Relaxed structures from a DFT study of BH2N(C(CH3)(NCH3))(CH3) adsorbed on Co(0001)

They can include metastable forms and reference structures, such as a clean host or a free molecule. Learned potentials proposed many of the starting structures, and made any amorphous part.

A slab (BC4Co64H11N2, net moment 102.3 μB), relaxed in rev-vdW-DF2 with the first 32 atoms held:
82
Lattice="9.913 0 0 -4.9565 8.5849 0 0 0 25" pbc="T T F"
Co 0 1.431 6
Co 2.478 1.431 6
Co 4.957 1.431 6
Co 7.435 1.431 6
Co -1.239 3.577 6
Co 1.239 3.577 6
Co 3.717 3.577 6
Co 6.196 3.577 6
Co -2.478 5.723 6
Co 0 5.723 6
Co 2.478 5.723 6
Co 4.957 5.723 6
Co -3.717 7.87 6
Co -1.239 7.87 6
Co 1.239 7.87 6
Co 3.717 7.87 6
Co 1.239 0.715 8.001
Co 3.717 0.715 8.001
Co 6.196 0.715 8.001
Co 8.674 0.715 8.001
Co 0 2.862 8.001
Co 2.478 2.862 8.001
Co 4.957 2.862 8.001
Co 7.435 2.862 8.001
Co -1.239 5.008 8.001
Co 1.239 5.008 8.001
Co 3.717 5.008 8.001
Co 6.196 5.008 8.001
Co -2.478 7.154 8.001
Co 0 7.154 8.001
Co 2.478 7.154 8.001
Co 4.957 7.154 8.001
Co 0.003 1.439 10.021
Co 4.96 1.431 10.014
Co 7.437 1.437 10.028
Co -1.243 3.589 10.022
Co 3.708 3.566 10.032
Co 6.199 3.586 10.031
Co 0.017 5.705 10.042
Co 4.957 5.718 10.026
Co -3.707 7.865 10.036
Co 1.249 7.873 10.022
Co 3.721 7.869 10.025
Co 2.485 1.416 10.052
Co 1.24 3.574 10.053
Co -2.476 5.748 10.059
Co 2.469 5.711 10.053
Co -1.241 7.863 10.058
Co 4.976 2.862 11.947
Co 0.054 7.12 11.945
Co 1.167 0.712 12
Co 3.806 0.681 12.02
Co 6.213 0.709 11.962
Co 8.653 0.697 11.958
Co -0.078 2.849 11.983
Co 2.511 2.817 12.008
Co 7.411 2.87 11.968
Co -1.269 5.041 11.959
Co 3.743 5.003 11.959
Co 6.203 5.035 11.982
Co 2.49 7.149 11.971
Co 4.943 7.141 11.955
Co 1.265 4.997 12.08
Co -2.482 7.245 12.111
B 1.151 3.387 13.539
N 2.892 0.065 13.627
H -0.083 2.945 13.631
C 1.783 0.946 13.87
N 2.173 2.386 13.957
H 1.28 4.565 13.95
H -0.628 7.341 14.447
H 4.143 2.164 14.72
C -1.509 7.909 14.778
H -0.091 1.15 14.936
C 3.223 2.725 14.937
H 3.443 3.798 14.862
H -4.428 8.072 14.862
C 0.821 0.541 14.975
H -2.237 7.199 15.203
H 3.762 0.023 15.573
H 1.278 0.672 15.974
H 2.876 2.495 15.959

A slab (BC4Co64H11N2, net moment 103.1 μB), relaxed in rev-vdW-DF2 with the first 32 atoms held:
82
Lattice="9.913 0 0 -4.9565 8.5849 0 0 0 25" pbc="T T F"
Co 0 1.431 6
Co 2.478 1.431 6
Co 4.957 1.431 6
Co 7.435 1.431 6
Co -1.239 3.577 6
Co 1.239 3.577 6
Co 3.717 3.577 6
Co 6.196 3.577 6
Co -2.478 5.723 6
Co 0 5.723 6
Co 2.478 5.723 6
Co 4.957 5.723 6
Co -3.717 7.87 6
Co -1.239 7.87 6
Co 1.239 7.87 6
Co 3.717 7.87 6
Co 1.239 0.715 8.001
Co 3.717 0.715 8.001
Co 6.196 0.715 8.001
Co 8.674 0.715 8.001
Co 0 2.862 8.001
Co 2.478 2.862 8.001
Co 4.957 2.862 8.001
Co 7.435 2.862 8.001
Co -1.239 5.008 8.001
Co 1.239 5.008 8.001
Co 3.717 5.008 8.001
Co 6.196 5.008 8.001
Co -2.478 7.154 8.001
Co 0 7.154 8.001
Co 2.478 7.154 8.001
Co 4.957 7.154 8.001
Co 0.016 1.423 10.04
Co 7.446 1.426 10.027
Co -1.233 3.575 10.026
Co 1.253 3.571 10.031
Co 6.18 3.56 10.049
Co -2.47 5.716 10.02
Co 0.008 5.718 10.031
Co 2.484 5.717 10.032
Co 4.962 5.722 10.028
Co -3.711 7.88 10.037
Co -1.23 7.878 10.033
Co 1.247 7.867 10.028
Co 3.724 7.866 10.034
Co 2.483 1.428 10.064
Co 4.953 1.446 10.069
Co 3.732 3.558 10.064
Co 6.207 5.021 11.947
Co -2.473 7.122 11.943
Co 1.214 0.687 12.048
Co 3.755 0.672 12.032
Co 6.23 0.696 11.955
Co 8.674 0.709 11.973
Co -0.022 2.876 11.955
Co 2.472 2.917 12.022
Co 7.458 2.854 11.95
Co -1.231 5.009 11.968
Co 1.236 5.021 11.972
Co 3.72 5.035 11.961
Co 0.02 7.136 11.957
Co 4.956 7.149 11.968
Co 2.485 7.153 11.979
Co 4.98 2.868 12.12
B 2.443 1.506 13.5
H 2.361 2.785 13.711
H 1.331 0.894 13.751
N 5.047 2.7 14.123
N 3.588 0.877 14.274
H 5.792 4.649 14.278
H -2.44 7.668 14.407
C 4.598 1.684 14.81
H 6.948 3.399 14.792
C 5.883 3.69 14.813
H -0.756 7.536 14.953
C -1.643 8.185 14.959
H 5.56 3.858 15.853
H -1.987 8.349 15.993
H 5.48 0.26 16.138
C 5.131 1.303 16.163
H 5.978 1.927 16.455
H 4.353 1.367 16.941

A slab (BC4Co64H11N2, net moment 102.9 μB), relaxed in rev-vdW-DF2 with the first 32 atoms held:
82
Lattice="9.913 0 0 -4.9565 8.5849 0 0 0 25" pbc="T T F"
Co 0 1.431 6
Co 2.478 1.431 6
Co 4.957 1.431 6
Co 7.435 1.431 6
Co -1.239 3.577 6
Co 1.239 3.577 6
Co 3.717 3.577 6
Co 6.196 3.577 6
Co -2.478 5.723 6
Co 0 5.723 6
Co 2.478 5.723 6
Co 4.957 5.723 6
Co -3.717 7.87 6
Co -1.239 7.87 6
Co 1.239 7.87 6
Co 3.717 7.87 6
Co 1.239 0.715 8.001
Co 3.717 0.715 8.001
Co 6.196 0.715 8.001
Co 8.674 0.715 8.001
Co 0 2.862 8.001
Co 2.478 2.862 8.001
Co 4.957 2.862 8.001
Co 7.435 2.862 8.001
Co -1.239 5.008 8.001
Co 1.239 5.008 8.001
Co 3.717 5.008 8.001
Co 6.196 5.008 8.001
Co -2.478 7.154 8.001
Co 0 7.154 8.001
Co 2.478 7.154 8.001
Co 4.957 7.154 8.001
Co 2.475 1.417 10.039
Co 4.962 1.428 10.024
Co 7.454 1.424 10.032
Co -1.223 3.568 10.04
Co 1.225 3.565 10.036
Co 3.728 3.572 10.016
Co 6.206 3.574 10.031
Co -2.475 5.723 10.03
Co -0.001 5.722 10.026
Co 2.484 5.728 10.022
Co 4.969 5.724 10.016
Co -1.235 7.867 10.031
Co 1.25 7.861 10.037
Co 3.719 7.862 10.047
Co 0.013 1.426 10.106
Co -3.716 7.895 10.075
Co 2.519 2.868 11.921
Co 1.23 5.018 11.932
Co 3.728 4.982 11.929
Co 3.735 0.701 11.967
Co 6.17 0.724 11.95
Co 8.639 0.713 12.02
Co 4.972 2.854 11.965
Co 7.436 2.867 11.958
Co -1.235 5.011 11.972
Co 6.22 4.992 11.968
Co 2.418 7.126 12.033
Co 4.999 7.097 11.993
Co -2.463 7.158 11.978
Co -0.02 7.151 11.968
Co -0.003 2.893 12.088
Co 1.274 0.736 12.217
B 3.745 7.725 13.498
H 4.752 6.896 13.63
N 0.819 2.12 13.729
H 2.631 7.206 13.817
N 8.999 0.499 14.007
C 0.512 0.816 14.081
H 1.872 3.873 14.25
C 1.703 2.863 14.649
H 7.097 0.947 14.783
H 2.682 2.379 14.798
H 8.27 2.292 14.867
C 8.146 1.205 14.98
H 2.339 0.233 15.091
C 1.252 0.134 15.209
H -3.945 7.649 15.22
H 1.199 2.957 15.628
H 8.409 0.903 16.009
H 0.967 0.563 16.188

A slab (BC4Co64H11N2, net moment 103.3 μB), relaxed in rev-vdW-DF2 with the first 32 atoms held:
82
Lattice="9.913 0 0 -4.9565 8.5849 0 0 0 25" pbc="T T F"
Co 0 1.431 6
Co 2.478 1.431 6
Co 4.957 1.431 6
Co 7.435 1.431 6
Co -1.239 3.577 6
Co 1.239 3.577 6
Co 3.717 3.577 6
Co 6.196 3.577 6
Co -2.478 5.723 6
Co 0 5.723 6
Co 2.478 5.723 6
Co 4.957 5.723 6
Co -3.717 7.87 6
Co -1.239 7.87 6
Co 1.239 7.87 6
Co 3.717 7.87 6
Co 1.239 0.715 8.001
Co 3.717 0.715 8.001
Co 6.196 0.715 8.001
Co 8.674 0.715 8.001
Co 0 2.862 8.001
Co 2.478 2.862 8.001
Co 4.957 2.862 8.001
Co 7.435 2.862 8.001
Co -1.239 5.008 8.001
Co 1.239 5.008 8.001
Co 3.717 5.008 8.001
Co 6.196 5.008 8.001
Co -2.478 7.154 8.001
Co 0 7.154 8.001
Co 2.478 7.154 8.001
Co 4.957 7.154 8.001
Co 0.007 1.429 10.034
Co 4.942 1.412 10.048
Co 7.443 1.429 10.031
Co -1.231 3.582 10.037
Co 1.242 3.566 10.022
Co 3.724 3.576 10.021
Co 6.207 3.571 10.025
Co 2.487 5.72 10.022
Co 4.966 5.723 10.03
Co -3.707 7.864 10.029
Co 1.238 7.861 10.034
Co 3.726 7.869 10.035
Co 2.503 1.412 10.054
Co -2.462 5.724 10.059
Co -0.003 5.727 10.058
Co -1.234 7.879 10.094
Co 2.476 2.873 11.948
Co 4.967 2.869 11.945
Co 1.275 4.985 11.946
Co 1.223 0.72 11.958
Co 6.225 0.725 11.951
Co 8.679 0.715 11.982
Co 0.011 2.85 11.972
Co 7.436 2.851 11.97
Co -1.233 4.972 12.044
Co 3.721 5.008 11.965
Co 6.165 4.982 11.961
Co -2.523 7.149 12.024
Co 2.504 7.15 11.958
Co 4.944 7.148 11.972
Co 0.046 7.154 12.035
Co 3.727 0.733 12.128
B -1.314 6.427 13.518
H -2.459 6.995 13.726
H -1.338 5.161 13.765
N 3.903 0.693 14.135
H 2.597 2.321 14.297
N -0.19 7.108 14.275
H 0.836 5.287 14.396
C 3.469 1.911 14.832
H 4.259 2.683 14.819
C -0.383 8.386 14.813
H 1.788 6.68 14.947
C 0.784 6.233 14.952
H 3.159 1.709 15.869
H 0.472 6.01 15.986
H 1.309 8.451 16.116
C 5.187 0.075 16.157
H 5.064 1.119 16.454
H -0.197 8.012 16.94

A slab (BC4Co64H11N2, net moment 102.6 μB), relaxed in rev-vdW-DF2 with the first 32 atoms held:
82
Lattice="9.913 0 0 -4.9565 8.5849 0 0 0 25" pbc="T T F"
Co 0 1.431 6
Co 2.478 1.431 6
Co 4.957 1.431 6
Co 7.435 1.431 6
Co -1.239 3.577 6
Co 1.239 3.577 6
Co 3.717 3.577 6
Co 6.196 3.577 6
Co -2.478 5.723 6
Co 0 5.723 6
Co 2.478 5.723 6
Co 4.957 5.723 6
Co -3.717 7.87 6
Co -1.239 7.87 6
Co 1.239 7.87 6
Co 3.717 7.87 6
Co 1.239 0.715 8.001
Co 3.717 0.715 8.001
Co 6.196 0.715 8.001
Co 8.674 0.715 8.001
Co 0 2.862 8.001
Co 2.478 2.862 8.001
Co 4.957 2.862 8.001
Co 7.435 2.862 8.001
Co -1.239 5.008 8.001
Co 1.239 5.008 8.001
Co 3.717 5.008 8.001
Co 6.196 5.008 8.001
Co -2.478 7.154 8.001
Co 0 7.154 8.001
Co 2.478 7.154 8.001
Co 4.957 7.154 8.001
Co 0.004 1.435 10.016
Co 2.497 1.425 10.037
Co 7.433 1.433 10.016
Co -1.238 3.58 10.029
Co 1.242 3.574 10.022
Co 3.723 3.571 10.03
Co 6.197 3.569 10.03
Co -2.473 5.734 10.038
Co 0.003 5.736 10.03
Co 2.486 5.727 10.034
Co 4.963 5.713 10.025
Co -3.697 7.855 10.036
Co 1.249 7.867 10.045
Co 3.717 7.864 10.022
Co 4.939 1.408 10.077
Co -1.237 7.875 10.103
Co 1.214 0.742 11.92
Co 8.695 0.731 11.93
Co 1.248 4.977 11.949
Co 4.953 7.135 11.932
Co 6.23 0.778 11.992
Co 0 2.873 11.964
Co 2.485 2.877 11.963
Co 4.947 2.866 11.979
Co 7.439 2.888 11.964
Co -1.239 5.003 11.956
Co 3.735 4.985 11.966
Co 6.195 5.003 11.971
Co 0.022 7.123 12.02
Co 2.533 7.108 12.031
Co -2.505 7.132 12.085
Co 3.684 0.725 12.213
B 1.351 7.964 13.496
H 6.523 0.662 13.633
N -2.243 8.223 13.729
H 2.359 7.253 13.808
N 0.027 7.539 14.007
C 3.994 0.029 14.081
H -4.287 8.25 14.251
C 1.625 0.042 14.642
H 1.544 1.134 14.767
H 0.595 5.671 14.787
H -1.159 6.007 14.863
C -0.157 6.447 14.981
H 3.575 1.897 15.096
C 4.213 1.012 15.208
H 5.257 1.348 15.214
H -3.155 8.166 15.63
H -0.033 6.828 16.01
H 3.994 0.546 16.188
